Relaxed crystal structures

Li2PbSnS4 (I-42m), relaxed in r2SCAN+rVV10:
{"group": "I-42m", "cell": {"a": 6.622, "c": 7.98}, "sites": [["Li", "4d", 0, 0.5, 0.25], ["Pb", "2a", 0, 0, 0], ["Sn", "2b", 0, 0, 0.5], ["S", "8i", 0.2109, 0.2109, 0.3304]]}

Li2SnGeS4 (C2), relaxed in r2SCAN+rVV10:
{"group": "C2", "cell": {"a": 9.997, "b": 6.585, "c": 6.494, "beta": 128.78}, "sites": [["Li", "4c", 0.2523, 0, 0.2513], ["Sn", "2a", 0, 0.5407, 0], ["Ge", "2b", 0, 0.9863, 0.5], ["S", "4c", 0.1467, 0.7915, 0.8602], ["S", "4c", 0.18, 0.1796, 0.4998]]}

Li2SnGeS4 (Cm), relaxed in r2SCAN+rVV10:
{"group": "Cm", "cell": {"a": 8.133, "b": 9.183, "c": 5.906, "beta": 130.05}, "sites": [["Li", "4b", 0.5, 0.2527, 0.5], ["Sn", "2a", 0.0428, 0, 0.0304], ["Ge", "2a", 0.4826, 0, -0.0258], ["S", "2a", 0.4681, 0, 0.3386], ["S", "2a", 0.1401, 0, 0.5568], ["S", "4b", 0.6491, 0.199, 0.0095]]}

Li2SnGeS4 (Cm), relaxed in PBEsol:
{"group": "Cm", "cell": {"a": 7.811, "b": 9.153, "c": 5.889, "beta": 129.1}, "sites": [["Li", "4b", 0.5, 0.2517, 0.5], ["Sn", "2a", 0.0343, 0, 0.0336], ["Ge", "2a", 0.4875, 0, -0.0223], ["S", "2a", 0.4813, 0, 0.3514], ["S", "2a", 0.1358, 0, 0.5663], ["S", "4b", 0.6575, 0.2009, 0.0049]]}

Li2SnSiS4 (Cm), relaxed in PBEsol:
{"group": "Cm", "cell": {"a": 7.696, "b": 9.056, "c": 5.841, "beta": 129.08}, "sites": [["Li", "4b", 0.5, 0.2512, 0.5], ["Sn", "2a", 0.0321, 0, 0.0315], ["Si", "2a", 0.4893, 0, -0.0194], ["S", "2a", 0.4883, 0, 0.3458], ["S", "2a", 0.1472, 0, 0.5831], ["S", "4b", 0.6557, 0.1937, 0.0035]]}

Li2TiSnS4 (Cm), relaxed in r2SCAN:
{"group": "Cm", "cell": {"a": 8.767, "b": 9.355, "c": 5.905, "beta": 131.84}, "sites": [["Li", "4b", 0.5, 0.2546, 0.5], ["Sn", "2a", 0.0716, 0, 0.0344], ["Ti", "2a", 0.4777, 0, -0.0196], ["S", "2a", 0.4668, 0, 0.3563], ["S", "2a", 0.1378, 0, 0.548], ["S", "4b", 0.6364, 0.2024, 0.027]]}

Li2SnGeS4 (Fmm2), relaxed in r2SCAN+rVV10:
{"group": "Fmm2", "cell": {"a": 9.176, "b": 9.246, "c": 7.703}, "sites": [["Li", "8b", 0.25, 0.25, 0], ["Sn", "4a", 0, 0, 0.2199], ["Ge", "4a", 0, 0, 0.757], ["S", "8c", 0, 0.199, 0.5984], ["S", "8d", 0.1954, 0, 0.9273]]}

Li2SnGeS4 (Ama2), relaxed in r2SCAN+rVV10:
{"group": "Ama2", "cell": {"a": 9.203, "b": 9.141, "c": 7.913}, "sites": [["Li", "4a", 0, 0, 0.25], ["Li", "4a", 0, 0, 0.7721], ["Sn", "4b", 0.25, 0.2764, 0.0291], ["Ge", "4b", 0.25, 0.2388, 0.5064], ["S", "4b", 0.25, 0.4269, 0.3265], ["S", "4b", 0.25, 0.0312, 0.3584], ["S", "8c", 0.4504, 0.2462, 0.6588]]}
